Relaxed structures: amorphous Hf92Ba8 oxide

A learned potential made each cell by melting and quenching, and DFT then relaxed it at 0 K.

A cell of the glass, with its volume free (Ba3Hf32O67), relaxed in r2SCAN+rVV10:
102
Lattice="10.9703 0 0 0 10.9703 0 0 0 10.9703" pbc="T T T"
O 9.228 6.943 0.068
O 5.376 9.839 0.054
O 4.778 2.33 0.428
O 9.152 3.797 0.411
O 0.783 5.337 0.386
O 2.418 10.161 0.563
Hf 2.856 1.213 0.747
Ba 5.839 6.784 0.703
O 0.712 1.037 0.859
O 3.56 5.203 0.876
O 0.787 8.02 1.013
O 3.351 7.967 1.02
O 7.609 8.871 1.035
Hf 0.385 9.948 1.099
O 6.716 0.984 1.297
Hf 10.526 6.541 1.554
Hf 1.961 4.259 1.921
Hf 6.382 10.088 1.954
O 0.259 3.141 2.069
O 4.381 0.14 2.292
Hf 8.553 3.659 2.257
O 9.897 10.542 2.32
O 3.126 2.384 2.394
O 6.533 3.838 2.409
Hf 3.186 9.354 2.448
Hf 5.268 2.123 2.547
O 5.129 8.598 2.629
O 1.439 6.14 2.663
O 9.52 5.272 2.819
O 1.484 10.553 2.889
Hf 0.146 1.278 3.034
O 9.733 7.801 3.09
O 9.157 2.014 3.153
O 7.25 9.462 3.791
O 2.404 4.303 3.862
O 7.134 6.499 3.921
Hf 9.213 9.572 3.947
O 2.746 8.305 4.127
O 4.739 3.251 4.171
O 6.606 1.21 4.264
Hf 6.061 4.707 4.503
O 4.573 6.237 4.53
Hf 9.138 6.336 4.546
Hf 5.749 7.951 4.452
O 1.043 1.998 4.64
O 8.104 4.012 4.611
Hf 2.283 6.2 4.566
O 10.011 0.325 4.845
O 0.209 6.233 5.014
Hf 8.502 2.094 5.13
Hf 2.847 2.873 5.205
O 4.791 9.673 5.35
O 9.47 8.373 5.538
O 2.4 0.218 5.992
Hf 5.933 0.291 6.005
Hf 2.814 9.237 6.052
O 2.709 4.656 6.234
O 4.412 1.86 6.265
O 6.388 7.653 6.297
O 2.241 7.266 6.408
Hf 0.379 0.891 6.476
O 5.992 4.413 6.454
O 8.893 6.333 6.58
O 7.24 1.907 6.732
O 9.785 2.248 6.674
Hf 0.089 7.308 6.723
O 0.829 9.299 6.724
O 7.49 10.211 6.677
O 1.776 2.405 7.019
Hf 8.024 8.289 7.152
Ba 4.609 6.396 7.602
O 9.969 10.827 7.66
Hf 5.719 2.953 7.804
Hf 3.253 0.929 7.882
O 0.373 5.781 7.885
O 3.567 9.658 7.935
Hf 1.617 4.264 8.004
O 5.409 0.685 8.08
O 9.857 8.205 8.326
Hf 8.52 1.032 8.385
O 1.371 0.409 8.52
O 3.753 2.869 8.574
Hf 0.351 9.675 8.719
Ba 8.972 5.153 8.986
O 7.331 7.722 8.983
O 0.162 3.55 9.098
O 6.993 2.269 9.297
O 5.618 4.53 9.295
O 2.727 5.268 9.332
O 1.728 8.37 9.571
O 7.62 10.594 9.583
O 4.196 7.392 9.825
O 3.778 0.539 9.936
O 9.645 1.558 9.862
Hf 3.64 9.29 9.998
Hf 5.951 0.749 10.23
Hf 4.013 3.939 10.31
Hf 8.514 8.707 10.264
O 10.232 9.821 10.429
Hf 10.841 2.753 10.841
Hf 2.264 6.751 10.814
O 2.15 2.974 10.956
